Relaxed point defects in HgLi2SiSe4 (P21)

Each is one defect in a periodic cell, named by the atoms that it adds and removes. Nearby atoms may have rearranged, and its site needn't be the most stable one. Unless it was free, the lattice is the bulk crystal's, which may come from another functional.

One Se vacancy (Hg6Li12Se23Si6, charge +2), loosely relaxed in r2SCAN+rVV10:
47
Lattice="6.9975 -6.6609 -0.0107 -0.2 -6.6609 8.2275 -6.7975 -6.6609 -8.2168" pbc="T T T"
Si -1.129 -13.29 -6.127
Se -6.029 -7.513 -6.063
Se -1.081 -11.018 -5.986
Se -2.27 -14.097 -4.397
Se -2.183 -7.303 -4.325
Li -4.581 -7.017 -4.169
Li -2.236 -9.8 -4.1
Se -4.561 -10.712 -3.939
Se 1.232 -14.389 -2.153
Li -1.103 -13.493 -2.204
Se -0.781 -10.885 -2.216
Si -5.708 -10.012 -2.165
Li -0.919 -6.713 -2.228
Se 1.379 -7.803 -2.079
Se -0.821 -4.199 -2.105
Si 0.963 -9.842 -1.428
Se -4.741 -10.726 -0.191
Hg -2.056 -16.682 -0.097
Hg -2.234 -9.895 -0.054
Hg -4.934 -13.43 0.043
Se 2.351 -10.745 0.006
Hg 5.142 -9.764 0.021
Se -2.232 -7.253 -0.021
Se 4.76 -7.179 0.033
Se 2.244 -3.881 -0.024
Se -2.25 -13.984 0.07
Hg 2.075 -13.51 0.167
Hg 2.119 -6.501 0.245
Li 0.844 -16.626 1.675
Si -1.309 -13.326 2.049
Se -1.135 -11.06 2.026
Si -1.338 -6.694 2.04
Se 0.776 -7.548 2.199
Se -1.364 -4.423 2.223
Li 0.944 -3.413 2.198
Se 0.791 -14.221 2.281
Li 1.178 -10.097 2.291
Se 4.51 -14.225 3.746
Li -1.979 -9.941 4.028
Li 2.25 -13.278 4.066
Li 4.535 -9.904 4.149
Li 2.203 -6.552 4.063
Se 2.25 -10.865 4.448
Li 5.741 -13.427 5.89
Se 5.977 -10.873 5.986
Se 1.067 -7.754 5.978
Si 1.108 -10.017 6.156

One Se vacancy (Hg6Li12Se23Si6, charge -2), relaxed in r2SCAN+rVV10:
47
Lattice="6.9975 -6.6609 -0.0107 -0.2 -6.6609 8.2275 -6.7975 -6.6609 -8.2168" pbc="T T T"
Si -1.151 -13.374 -6.133
Se -1.134 -11.093 -6.091
Se -5.993 -7.486 -5.957
Se -2.372 -7.54 -4.36
Se -2.188 -14.114 -4.28
Se 2.551 -10.708 -4.098
Li -2.052 -10.046 -3.952
Li -4.672 -6.583 -3.966
Se -4.546 -10.772 -3.911
Li -0.81 -13.46 -2.153
Si 1.724 -9.836 -2.203
Se 1.305 -7.599 -2.244
Li -1.097 -6.721 -2.223
Si -5.606 -9.965 -2.093
Se -0.887 -4.175 -2.117
Se -0.345 -10.886 -1.993
Se 1.468 -14.409 -1.904
Hg 3.524 -10.275 -0.423
Hg -2.098 -16.628 -0.183
Se -4.616 -10.722 -0.134
Se 2.231 -3.914 -0.053
Hg -1.839 -9.913 -0.024
Se -2.329 -7.364 0.04
Hg 2.233 -6.593 0.029
Se -2.24 -13.962 0.081
Hg -4.934 -13.348 0.108
Se 4.758 -7.509 0.132
Hg 1.998 -12.356 0.791
Se -1.457 -4.344 1.764
Li 1.013 -16.887 1.994
Si -1.32 -6.613 1.952
Se 0.831 -7.456 2.121
Si -1.315 -13.481 2.162
Se -1.196 -11.181 2.224
Li 0.896 -3.401 2.176
Se 0.7 -14.428 2.262
Li 1.068 -10.092 2.331
Se 4.62 -14.046 3.781
Li 2.216 -13.273 3.956
Li 4.665 -10.008 3.951
Li -2.272 -9.912 4.089
Li 2.217 -6.628 4.106
Se 2.268 -10.781 4.436
Se 6.046 -10.842 5.971
Se 1.036 -7.75 6.042
Li 5.705 -13.428 6.059
Si 1.01 -10.038 6.152

One Se vacancy (Hg6Li12Se23Si6, charge +1, atomic moments summing to 0.6 μB), loosely relaxed in r2SCAN+rVV10:
47
Lattice="6.9975 -6.6609 -0.0107 -0.2 -6.6609 8.2275 -6.7975 -6.6609 -8.2168" pbc="T T T"
Si -1.154 -13.297 -6.188
Se -6.045 -7.493 -6.159
Se -1.068 -11.023 -6.117
Se -2.289 -14.099 -4.439
Se -2.165 -7.394 -4.281
Li -4.56 -7.86 -4.22
Se -4.519 -10.566 -3.965
Li -2.035 -9.916 -4.047
Se -0.172 -11.157 -2.83
Li -1.125 -13.436 -2.232
Li -0.954 -6.631 -2.164
Se 1.208 -14.372 -2.106
Si -5.618 -9.967 -2.084
Se 1.276 -7.837 -2.078
Se -0.862 -4.11 -2.107
Si 0.634 -9.844 -1.272
Hg -2.111 -16.671 -0.176
Se -4.439 -10.622 -0.207
Hg -1.717 -9.851 -0.202
Hg -4.877 -13.258 0.035
Hg 4.957 -9.805 0.025
Se -2.278 -7.163 0.044
Se 4.674 -7.191 0.012
Se 2.213 -3.901 -0.024
Se -2.229 -13.989 0.082
Hg 1.96 -6.554 0.114
Hg 2.04 -13.274 0.16
Se 2.2 -10.607 0.188
Li 0.962 -16.72 1.654
Si -1.3 -13.388 2.102
Se -1.292 -11.117 2.147
Si -1.379 -6.635 2.093
Li 0.899 -3.393 2.129
Se 0.806 -14.274 2.241
Se 5.602 -11.021 2.25
Se 0.747 -7.451 2.25
Li 1.015 -10.04 2.416
Se 4.478 -14.157 3.814
Li 2.154 -13.298 4.116
Li -2.218 -9.925 4.082
Li 2.224 -6.445 4.061
Li 4.547 -9.906 4.234
Se 2.228 -10.847 4.484
Li 5.752 -13.466 5.964
Se 6.096 -10.911 6.025
Se 1.107 -7.7 5.996
Si 1.087 -9.965 6.179

One Se vacancy (Hg6Li12Se23Si6, charge -1, atomic moments summing to 0.6 μB), relaxed in r2SCAN+rVV10:
47
Lattice="6.9975 -6.6609 -0.0107 -0.2 -6.6609 8.2275 -6.7975 -6.6609 -8.2168" pbc="T T T"
Si -1.132 -13.358 -6.146
Se -1.085 -11.074 -6.092
Se -5.979 -7.489 -5.952
Se -2.232 -7.526 -4.382
Se -2.208 -14.091 -4.312
Se 2.588 -10.738 -3.976
Li -2.073 -10.047 -3.994
Li -4.551 -6.596 -4.048
Se -4.563 -10.75 -3.922
Li -0.983 -6.626 -2.292
Li -0.911 -13.434 -2.196
Se 1.357 -7.652 -2.162
Se 1.37 -14.415 -2.092
Se -0.426 -10.896 -2.054
Si -5.647 -10.008 -2.106
Si 1.667 -9.897 -2.105
Se -0.904 -4.105 -2.059
Hg -2.093 -16.624 -0.156
Hg 3.4 -10.5 -0.244
Se -4.666 -10.668 -0.112
Hg -1.962 -10 -0.12
Se -2.196 -7.378 -0.034
Se 2.232 -3.874 -0.007
Se -2.217 -13.931 0.065
Hg -4.945 -13.337 0.125
Se 4.775 -7.53 0.142
Hg 2.321 -6.543 0.07
Hg 2.119 -13.054 0.253
Se 5.398 -11.006 1.77
Si -1.343 -6.612 1.963
Li 1.059 -16.797 2.137
Si -1.276 -13.392 2.106
Se 0.81 -14.264 2.247
Se -1.18 -11.108 2.163
Se 0.834 -7.332 2.151
Li 0.815 -3.404 2.16
Li 0.952 -9.87 2.573
Se -2.395 -7.431 3.767
Li 4.618 -9.966 3.993
Li 2.257 -13.25 4.071
Li -2.248 -9.939 4.111
Li 2.231 -6.59 4.136
Se 2.253 -10.778 4.486
Se 6.012 -10.866 5.972
Li 5.696 -13.468 6.064
Se 1.06 -7.721 6.052
Si 1.005 -10.006 6.202

One Se vacancy (Hg6Li12Se23Si6, charge -3, atomic moments summing to 0.6 μB), relaxed in r2SCAN+rVV10:
47
Lattice="6.9975 -6.6609 -0.0107 -0.2 -6.6609 8.2275 -6.7975 -6.6609 -8.2168" pbc="T T T"
Si -1.121 -13.32 -6.132
Se -1.102 -11.038 -6.046
Se -5.973 -7.476 -5.963
Se -2.401 -7.448 -4.352
Se -2.159 -14.123 -4.302
Se 2.476 -10.718 -4.048
Li -2.182 -9.936 -4.034
Li -4.712 -6.551 -3.968
Se -4.578 -10.783 -3.896
Se 1.197 -7.598 -2.324
Se -0.68 -10.882 -2.213
Si 1.502 -9.9 -2.154
Li -1.139 -6.657 -2.172
Li -0.855 -13.435 -2.143
Si -5.634 -9.959 -2.08
Se -0.819 -4.135 -2.088
Se 1.444 -14.401 -1.911
Hg 3.56 -10.112 -0.476
Hg -2.099 -16.654 -0.141
Se -4.652 -10.702 -0.115
Hg -1.868 -9.93 -0.104
Hg 2.172 -6.685 -0.071
Se 2.264 -3.961 -0.065
Se -2.244 -13.971 0.091
Hg -4.923 -13.338 0.101
Se -2.295 -7.37 0.111
Se 4.798 -7.393 0.132
Hg 2.096 -12.291 0.795
Se -1.305 -4.443 1.913
Li 1.038 -16.863 2.043
Si -1.238 -6.679 2.034
Se 0.905 -7.561 2.122
Si -1.312 -13.452 2.163
Se -1.212 -11.152 2.19
Li 0.954 -3.405 2.176
Se 0.679 -14.425 2.274
Li 1.109 -10.168 2.292
Li 2.255 -13.305 3.949
Se -2.33 -7.473 3.851
Li 4.724 -10.013 3.957
Li -2.318 -10 4.134
Li 2.256 -6.644 4.072
Se 2.336 -10.801 4.409
Se 6.033 -10.849 5.996
Se 1.119 -7.764 6.021
Li 5.771 -13.459 6.07
Si 1.081 -10.06 6.127

One Hg vacancy (Hg5Li12Se24Si6, charge -2), loosely relaxed in r2SCAN+rVV10:
47
Lattice="6.9975 -6.6609 -0.0107 -0.2 -6.6609 8.2275 -6.7975 -6.6609 -8.2168" pbc="T T T"
Se -5.907 -7.349 -6.283
Si -1.014 -13.346 -6.141
Se -1.142 -11.048 -6.041
Se -2.23 -14.124 -4.405
Se -2.186 -7.461 -4.36
Li -4.622 -6.706 -4.256
Li -2.251 -9.967 -4.092
Se -4.632 -10.761 -3.907
Se 2.405 -10.829 -3.86
Se 1.286 -14.398 -2.21
Se -0.835 -10.868 -2.161
Se 1.306 -7.765 -2.151
Li -1 -6.737 -2.219
Se -0.797 -4.17 -2.225
Li -1.086 -13.472 -2.148
Si -5.694 -10.028 -2.066
Si 1.285 -10.037 -2.09
Se -4.813 -10.861 -0.156
Hg -2.081 -16.493 -0.056
Se 2.256 -10.648 -0.079
Hg -2.328 -10.064 -0.09
Hg 4.947 -9.922 -0.132
Se 2.228 -3.983 -0.078
Se 4.753 -7.274 0.047
Se -2.367 -13.898 0.12
Hg 2.065 -13.343 0.072
Se -2.219 -7.316 0.077
Hg 2.124 -6.599 0.135
Si -1.298 -13.368 2.044
Li 1.035 -16.855 2.094
Se -1.217 -11.077 2.135
Si -1.284 -6.68 2.086
Se 0.839 -14.224 2.204
Li 1.071 -10.064 2.211
Se 0.836 -7.511 2.237
Se -1.27 -4.399 2.156
Li 1.017 -3.195 2.178
Se 4.617 -14.129 3.865
Li 2.241 -13.312 4.117
Li -2.418 -9.994 4.072
Li 4.572 -9.949 4.108
Li 2.188 -6.638 4.229
Se 2.225 -10.822 4.366
Se 5.948 -10.828 6.043
Si 1.129 -9.927 6.123
Li -1.044 -6.767 6.055
Se 1.256 -7.729 6.278

One Hg vacancy (Hg5Li12Se24Si6, charge -1, atomic moments summing to 0.6 μB), relaxed in r2SCAN+rVV10:
47
Lattice="6.9975 -6.6609 -0.0107 -0.2 -6.6609 8.2275 -6.7975 -6.6609 -8.2168" pbc="T T T"
Se -5.924 -7.441 -6.581
Si -1.056 -13.344 -6.297
Se -1.088 -11.071 -6.083
Se -2.079 -14.149 -4.458
Se -2.17 -7.484 -4.382
Li -4.561 -6.694 -4.363
Li -2.237 -9.986 -4.13
Se -4.619 -10.762 -3.939
Se 2.387 -10.833 -3.889
Se 1.345 -14.383 -2.279
Se -0.857 -10.862 -2.179
Se 1.298 -7.762 -2.168
Li -1.025 -6.765 -2.201
Se -0.814 -4.193 -2.179
Li -1.004 -13.441 -2.129
Si -5.663 -10.011 -2.091
Si 1.263 -10.043 -2.118
Se -4.802 -10.836 -0.173
Hg -2.004 -16.46 -0.064
Se 2.204 -10.651 -0.091
Hg -2.303 -10.059 -0.08
Hg 4.86 -9.981 -0.115
Hg 2.076 -13.361 0.042
Se 4.669 -7.299 -0.031
Se 2.279 -4.082 -0.01
Se -2.331 -13.887 0.102
Se -2.204 -7.322 0.109
Hg 2.009 -6.72 0.17
Si -1.278 -13.355 2.042
Li 1.066 -16.776 2.069
Si -1.311 -6.677 2.13
Li 1.004 -3.32 2.129
Se 0.874 -14.169 2.216
Se -1.242 -11.069 2.159
Li 1.032 -10.055 2.211
Se -1.309 -4.396 2.171
Se 0.815 -7.505 2.352
Se 4.577 -14.109 3.905
Li 2.233 -13.188 4.143
Li -2.438 -9.98 4.1
Li 4.589 -9.958 4.126
Li 2.308 -6.612 4.313
Se 2.197 -10.643 4.444
Li 5.883 -13.379 6.037
Se 5.975 -10.81 6.03
Si 1.092 -9.984 6.29
Se 1.179 -7.731 6.574

One Si vacancy (Hg6Li12Se24Si5, charge -4), relaxed in r2SCAN+rVV10:
47
Lattice="6.9975 -6.6609 -0.0107 -0.2 -6.6609 8.2275 -6.7975 -6.6609 -8.2168" pbc="T T T"
Si -1.107 -13.355 -6.161
Se -1.191 -11.072 -5.991
Se -5.964 -7.487 -5.903
Se -2.2 -14.195 -4.379
Se -2.241 -7.459 -4.351
Se 2.331 -10.719 -4.133
Li -4.553 -6.415 -4.018
Li -2.209 -9.98 -3.921
Se -4.613 -10.792 -3.83
Li -0.981 -13.294 -2.252
Se -0.622 -10.877 -2.33
Se 1.558 -8.01 -2.254
Li -0.722 -6.929 -2.234
Si -5.732 -9.95 -2.074
Se -0.844 -4.159 -2.12
Se 1.326 -14.382 -2.031
Hg -2.157 -10.358 -0.448
Hg 1.739 -6.5 -0.302
Se 2.092 -10.572 -0.207
Hg -2.075 -16.638 -0.054
Se -4.894 -10.619 -0.024
Hg 4.567 -10.016 -0.028
Se 2.208 -3.837 -0.037
Se -2.207 -13.944 0.109
Se -2.174 -7.418 0.134
Se 4.767 -7.26 0.085
Hg -4.912 -13.284 0.198
Hg 2.256 -13.01 0.451
Se -1.243 -11.039 2.103
Li 1.111 -10.025 2.059
Si -1.231 -6.715 2.092
Li 0.941 -16.76 2.183
Si -1.268 -13.291 2.154
Se 0.929 -7.424 2.168
Se -1.194 -4.421 2.151
Li 1.038 -3.368 2.235
Se 0.801 -14.229 2.286
Se 4.614 -14.128 3.853
Li -2.572 -10.069 4.038
Li 4.572 -10.031 4.036
Li 2.267 -6.621 4.104
Li 2.225 -13.272 4.205
Se 2.187 -10.736 4.383
Li 5.735 -13.439 6.043
Se 5.939 -10.844 6.005
Se 1.095 -7.673 6.068
Si 1.041 -9.96 6.158

One Si vacancy (Hg6Li12Se24Si5, charge -3, atomic moments summing to 0.6 μB), relaxed in r2SCAN+rVV10:
47
Lattice="6.9975 -6.6609 -0.0107 -0.2 -6.6609 8.2275 -6.7975 -6.6609 -8.2168" pbc="T T T"
Si -1.119 -13.361 -6.185
Se -1.179 -11.076 -6.036
Se -5.965 -7.465 -5.946
Se -2.31 -7.401 -4.355
Se 2.384 -10.746 -4.111
Li -2.258 -9.923 -4.027
Li -4.672 -6.501 -3.948
Se -4.618 -10.786 -3.849
Se -0.697 -10.971 -2.492
Li -1.011 -13.393 -2.266
Se 1.321 -8.006 -2.184
Li -0.848 -6.779 -2.226
Si -5.694 -9.969 -2.057
Se -0.851 -4.131 -2.084
Se 1.308 -14.395 -1.985
Hg -1.747 -10.175 -0.376
Hg 1.913 -6.5 -0.305
Se 2.055 -10.627 -0.162
Hg -2.066 -16.607 -0.09
Se -4.71 -10.6 -0.071
Hg 4.529 -10.038 0.013
Se 4.784 -7.292 0.044
Se 2.232 -3.862 -0.035
Se -2.223 -13.924 0.093
Se -2.192 -7.418 0.129
Hg -4.93 -13.229 0.152
Hg 2.22 -13.078 0.47
Li 0.953 -16.763 2.122
Si -1.319 -13.289 2.142
Li 1.105 -10.054 2.127
Se 0.925 -7.455 2.136
Si -1.216 -6.718 2.088
Se -1.186 -4.429 2.143
Se -1.306 -11.014 2.151
Li 1.043 -3.351 2.226
Se 0.745 -14.235 2.319
Se 4.584 -7.559 3.795
Se 4.606 -14.088 3.86
Li 4.576 -10.062 4.043
Li 2.264 -6.62 4.068
Li -2.491 -9.949 4.159
Li 2.146 -13.33 4.275
Se 2.185 -10.786 4.403
Li 5.791 -13.439 6.026
Se 5.979 -10.857 6.02
Se 1.135 -7.692 6.054
Si 1.057 -9.972 6.164

One interstitial Se atom (Hg6Li12Se25Si6, charge -2), loosely relaxed in r2SCAN+rVV10:
49
Lattice="6.9975 -6.6609 -0.0107 -0.2 -6.6609 8.2275 -6.7975 -6.6609 -8.2168" pbc="T T T"
Si -1.107 -13.465 -6.105
Se -1.176 -11.202 -6.043
Se -5.922 -7.483 -5.872
Se -2.149 -14.319 -4.322
Se -2.361 -7.558 -4.233
Se 2.734 -10.749 -4.053
Li -2.19 -10.007 -4.045
Li -4.593 -6.543 -3.955
Se -4.478 -10.915 -3.714
Se 1.628 -7.678 -2.544
Se -0.605 -10.903 -2.349
Si 1.522 -9.993 -2.347
Li -0.779 -6.725 -2.268
Se -0.762 -4.148 -2.157
Se 1.254 -14.49 -2.095
Li -1.055 -13.444 -2.148
Si -5.613 -10.127 -1.962
Se 2.245 -10.626 -0.304
Hg -2.128 -16.731 -0.156
Se -1.645 -7.667 -0.094
Hg 2.212 -6.918 -0.097
Hg 2.386 -13.688 0.024
Se -4.555 -10.594 -0.001
Hg 4.842 -10.226 0.012
Se -2.374 -14.055 0.073
Se 4.935 -7.451 0.059
Se 2.299 -4.083 0.06
Hg -4.984 -13.176 0.226
Hg -1.026 -10.217 0.151
Si -1.274 -6.75 2.039
Se 0.466 -14.762 2.12
Si -1.435 -13.669 2.123
Se 1.099 -7.407 2.112
Se -0.864 -4.448 2.13
Li 1.004 -17.212 2.16
Se 3.295 -12.843 2.207
Li 1.34 -3.365 2.326
Se -1.274 -11.396 2.378
Li 0.494 -9.592 3.185
Li 1.106 -12.711 3.508
Li 3.056 -14.928 3.69
Li 4.663 -10.172 3.929
Se -1.495 -8.09 3.881
Li 2.333 -6.74 4.143
Se 2.268 -10.754 4.588
Se 6.052 -10.948 6.038
Li -1.084 -6.86 6.06
Se 1.245 -7.72 6.21
Si 1.135 -10.002 6.361

One interstitial Hg atom (Hg7Li12Se24Si6, charge +2), loosely relaxed in r2SCAN+rVV10:
49
Lattice="6.9975 -6.6609 -0.0107 -0.2 -6.6609 8.2275 -6.7975 -6.6609 -8.2168" pbc="T T T"
Si -0.998 -13.338 -6.056
Se -0.953 -11.072 -5.979
Se -5.891 -7.507 -5.986
Se -2.251 -7.544 -4.364
Se -2.037 -14.171 -4.274
Li -2.222 -10.025 -4.083
Li -4.51 -6.566 -4.094
Se -4.628 -10.855 -3.763
Se 2.467 -10.779 -3.717
Li -0.856 -13.408 -2.156
Li -1.083 -6.833 -2.193
Se 1.453 -14.383 -2.122
Se -0.81 -10.863 -2.142
Se 1.286 -7.731 -2.105
Se -0.802 -4.229 -2.13
Se -0.842 -17.315 -2.039
Si 1.296 -10.011 -1.992
Si -5.621 -9.97 -1.935
Hg 4.742 -10.099 -0.184
Hg -1.986 -10.011 -0.003
Se 2.194 -3.954 0.046
Se -2.134 -13.907 0.094
Se -4.701 -10.589 0.054
Se 2.158 -10.604 0.075
Hg 1.78 -6.586 0.141
Hg -2.223 -16.526 0.228
Hg 1.992 -13.292 0.208
Hg -4.76 -13.234 0.224
Se -2.275 -7.331 0.158
Se 4.565 -7.395 0.321
Si -1.356 -6.679 2.117
Si -1.288 -13.333 2.18
Se -1.332 -4.403 2.217
Li 0.994 -3.348 2.246
Li 1.14 -16.694 2.324
Se 0.834 -14.155 2.349
Se -1.316 -11.059 2.299
Li 0.976 -10.025 2.382
Se 0.795 -7.428 2.404
Se 4.537 -14.104 3.945
Li 2.201 -13.196 4.226
Li -2.418 -9.947 4.245
Li 4.552 -9.95 4.155
Li 2.499 -6.698 4.238
Li -0.017 -5.411 4.195
Se 2.231 -10.736 4.483
Se 1.163 -7.712 6.148
Si 1.093 -10.011 6.244
Hg 5.634 -13.371 6.37

One interstitial Hg atom (Hg7Li12Se24Si6, charge +1, atomic moments summing to 0.6 μB), loosely relaxed in r2SCAN+rVV10:
49
Lattice="6.9975 -6.6609 -0.0107 -0.2 -6.6609 8.2275 -6.7975 -6.6609 -8.2168" pbc="T T T"
Si -1.015 -13.301 -5.86
Se -0.996 -11.022 -5.861
Se -5.901 -7.485 -5.904
Se -2.197 -7.493 -4.335
Se -2.007 -14.121 -4.04
Li -2.282 -9.973 -3.994
Li -4.476 -6.559 -4.05
Se -4.66 -10.887 -3.759
Se 2.471 -10.768 -3.705
Li -0.882 -6.744 -2.317
Se 1.434 -14.391 -2.132
Se -0.777 -10.812 -2.11
Se -0.767 -4.183 -2.07
Se -0.808 -17.448 -2.007
Li -0.831 -13.341 -1.958
Si 1.34 -9.982 -1.955
Se 1.425 -7.706 -2.04
Si -5.672 -9.981 -1.943
Hg 4.827 -9.901 -0.103
Se -2.184 -7.245 -0.129
Hg -2.045 -9.945 -0.014
Se -2.222 -13.937 0.111
Se -4.725 -10.567 0.064
Se 2.227 -10.615 0.079
Se 2.241 -3.884 0.061
Hg -2.088 -16.597 0.172
Hg 2.105 -13.318 0.177
Hg -4.921 -13.21 0.206
Hg 1.936 -6.517 0.243
Se 4.606 -7.297 0.498
Si -1.391 -6.704 1.927
Si -1.302 -13.331 2.13
Se -1.304 -11.057 2.248
Se -1.341 -4.449 2.24
Se 0.83 -14.122 2.292
Li 1.003 -10.065 2.337
Li 0.981 -3.352 2.27
Li 1.112 -16.661 2.374
Se 0.729 -7.471 2.368
Se 4.262 -14.338 3.408
Li 2.175 -13.177 4.193
Li -2.378 -10.034 4.239
Li 4.612 -9.925 4.244
Li 2.484 -6.756 4.237
Li -0.059 -5.61 4.27
Se 2.259 -10.723 4.478
Hg 5.195 -13.748 6.027
Se 1.11 -7.681 6.148
Si 1.137 -9.958 6.246

One interstitial Si atom (Hg6Li12Se24Si7, charge +4), loosely relaxed in r2SCAN+rVV10:
49
Lattice="6.9975 -6.6609 -0.0107 -0.2 -6.6609 8.2275 -6.7975 -6.6609 -8.2168" pbc="T T T"
Si -0.987 -13.402 -6.296
Se -1 -11.013 -6.321
Se -5.857 -7.435 -6.005
Se -2.052 -7.869 -4.608
Li 0.264 -9.277 -4.494
Se -2.092 -13.765 -4.41
Li -4.149 -6.5 -4.336
Li -2.393 -10.483 -4.059
Se -4.821 -11.01 -3.993
Se 2.271 -10.797 -3.929
Se 1.693 -14.334 -2.469
Li -0.658 -13.425 -2.32
Li -1.024 -6.874 -2.282
Se -0.968 -4.316 -2.316
Si -5.492 -9.899 -2.24
Se 1.306 -7.807 -2.19
Se -0.793 -10.87 -2.088
Si 1.372 -10.08 -2.024
Se -0.736 -16.962 -1.676
Hg 2.488 -13.163 -0.286
Se -2.364 -13.737 -0.186
Hg -5.218 -13.42 -0.085
Se -4.676 -10.662 -0.122
Hg 5.073 -10.18 -0.09
Se 2.289 -10.625 0.015
Se 4.884 -7.399 -0.043
Se 1.805 -4.229 -0.033
Se -2.05 -7.353 0.122
Hg -3.196 -16.106 0.196
Hg -1.532 -9.908 0.219
Hg 2.258 -6.99 0.164
Si 0.19 -16.641 0.421
Se 0.707 -14.613 1.473
Si -1.363 -13.509 1.849
Se 0.854 -7.575 2.234
Si -1.253 -6.664 2.178
Li 0.801 -3.336 2.189
Se -1.151 -11.32 2.333
Se 5.547 -11.055 2.316
Li 1.12 -10.14 2.358
Se -2.298 -7.525 3.93
Li -2.587 -9.967 4.054
Li 4.393 -9.632 4.126
Li 2.265 -6.811 4.095
Li 2.444 -13.337 4.255
Se 2.283 -10.878 4.483
Se 0.988 -7.847 5.927
Li 5.776 -13.143 5.967
Si 0.938 -10.133 6.087

One interstitial Si atom (Hg6Li12Se24Si7, charge +3, atomic moments summing to 0.6 μB), loosely relaxed in r2SCAN+rVV10:
49
Lattice="6.9975 -6.6609 -0.0107 -0.2 -6.6609 8.2275 -6.7975 -6.6609 -8.2168" pbc="T T T"
Si -0.975 -13.382 -6.306
Se -0.905 -10.988 -6.315
Se -5.853 -7.455 -6.039
Se -2.112 -13.852 -4.463
Se -2.025 -7.771 -4.508
Li 0.269 -9.254 -4.405
Li -4.266 -6.6 -4.221
Se -4.715 -10.963 -4.078
Li -2.338 -10.348 -4.134
Se 2.274 -10.844 -3.912
Se 1.501 -14.406 -2.372
Li -0.798 -13.418 -2.327
Si -5.583 -10.007 -2.305
Li -0.941 -6.818 -2.269
Se -0.936 -4.257 -2.295
Se 1.375 -7.829 -2.202
Se -0.794 -10.864 -2.126
Si 1.386 -10.105 -2.013
Se -0.769 -17.303 -1.895
Hg 2.362 -13.24 -0.174
Se -4.705 -10.613 -0.183
Se -2.262 -13.859 -0.087
Hg -5.071 -13.325 -0.052
Hg 5.051 -10.105 -0.083
Se 4.866 -7.352 -0.055
Se 2.286 -10.648 0.02
Se 1.818 -4.191 -0.037
Hg -1.638 -9.879 0.127
Se -2.078 -7.305 0.06
Hg 2.22 -6.931 0.163
Si 0.124 -16.422 0.289
Hg -3.031 -16.292 0.331
Se 0.863 -14.417 1.826
Si -1.259 -13.448 1.949
Si -1.279 -6.672 2.135
Se 0.821 -7.585 2.217
Li 0.783 -3.344 2.184
Se -1.238 -11.214 2.293
Se 5.536 -11.065 2.294
Li 1.077 -10.146 2.339
Se -2.367 -7.53 3.866
Li 2.257 -6.781 4.049
Li 2.314 -13.378 4.053
Li -2.602 -9.976 4.08
Li 4.511 -9.744 4.273
Se 2.28 -10.888 4.451
Li 5.803 -13.282 5.914
Se 1.074 -7.821 5.96
Si 0.987 -10.1 6.073

Se in place of one Li atom (Hg6Li11Se25Si6, charge +1), relaxed in r2SCAN+rVV10:
48
Lattice="6.9975 -6.6609 -0.0107 -0.2 -6.6609 8.2275 -6.7975 -6.6609 -8.2168" pbc="T T T"
Se -6.086 -7.649 -6.16
Si -1.179 -13.357 -6.123
Se -1.117 -11.078 -5.977
Se -4.33 -5.998 -4.711
Se -2.222 -7.257 -4.359
Se -2.219 -14.178 -4.34
Li -2.354 -9.909 -4.059
Se 2.505 -10.354 -3.892
Se -4.584 -10.942 -3.775
Se 1.483 -14.528 -2.275
Li -0.876 -13.533 -2.231
Se -0.815 -10.916 -2.247
Se 1.196 -7.747 -2.146
Se -0.816 -4.205 -2.148
Si -5.701 -10.102 -2.025
Si 1.241 -10.005 -1.96
Li -1.075 -6.688 -2.001
Hg -2.126 -9.941 -0.177
Se 2.258 -10.731 -0.07
Hg 4.935 -9.933 -0.059
Hg -2.07 -16.67 -0.046
Hg 1.895 -13.45 0.023
Hg -4.97 -13.313 -0.001
Se -4.765 -10.679 0.007
Se 2.235 -3.934 -0.016
Se -2.238 -13.964 0.051
Se -2.326 -7.301 0.112
Se 4.699 -7.279 0.063
Hg 2.042 -6.586 0.106
Si -1.266 -13.226 1.977
Li 0.947 -16.69 2.097
Se -1.175 -10.984 2.07
Si -1.324 -6.696 2.095
Li 1.169 -10.083 2.226
Se 0.794 -7.546 2.18
Se -1.323 -4.421 2.193
Se 0.776 -14.158 2.277
Li 1.022 -3.566 2.323
Se 4.577 -14.128 3.867
Li -2.15 -9.906 4.077
Li 2.231 -6.726 4.076
Li 2.248 -13.303 4.163
Li 4.573 -10.003 4.157
Se 2.237 -10.848 4.431
Li 5.758 -13.438 6.021
Se 1.064 -7.78 6.002
Se 5.96 -10.896 6.072
Si 1.112 -10.038 6.173

Se in place of one Li atom (Hg6Li11Se25Si6, charge +3), loosely relaxed in r2SCAN+rVV10:
48
Lattice="6.9975 -6.6609 -0.0107 -0.2 -6.6609 8.2275 -6.7975 -6.6609 -8.2168" pbc="T T T"
Se -5.999 -7.398 -6.241
Si -1.208 -13.223 -6.143
Se -1.152 -10.975 -6.072
Se -2.306 -14.047 -4.405
Se -1.968 -7.451 -4.356
Li -2.06 -9.942 -4.032
Se -4.717 -7.128 -3.995
Se -4.581 -10.127 -3.88
Se 2.357 -11.2 -3.788
Se 1.495 -8.021 -2.317
Li -1.275 -13.405 -2.212
Li -0.734 -6.708 -2.182
Se -0.83 -4.188 -2.225
Se -0.882 -10.937 -2.089
Si -5.775 -9.871 -1.98
Si 1.249 -10.241 -1.935
Se 1.121 -14.205 -1.789
Hg -4.804 -13.176 -0.321
Hg -2.215 -16.797 -0.192
Se -4.721 -10.568 -0.08
Hg 5.105 -9.928 -0.067
Se 2.183 -4.016 -0.144
Se -2.302 -14.043 0.049
Se 2.317 -10.574 0.039
Hg -2.024 -9.822 -0.017
Se 4.848 -7.26 0.022
Se -2.119 -7.208 -0.009
Hg 2.105 -6.765 -0.036
Hg 2.371 -13.137 0.52
Si -1.286 -13.288 1.938
Li 1.013 -16.917 2.139
Se 0.741 -14.312 2.138
Se -1.252 -11.051 2.141
Si -1.249 -6.652 2.066
Li 0.937 -3.378 2.051
Se 0.902 -7.397 2.192
Se -1.336 -4.379 2.236
Li 1.046 -9.96 2.27
Se -2.429 -7.557 3.731
Li 2.251 -13.33 3.975
Li 2.236 -6.236 4.007
Li -2.436 -10.05 4.092
Li 4.468 -9.866 4.084
Se 2.222 -10.878 4.327
Li 5.725 -13.41 5.88
Se 5.988 -10.787 5.936
Se 1.057 -7.748 5.865
Si 1.104 -10.04 6.05
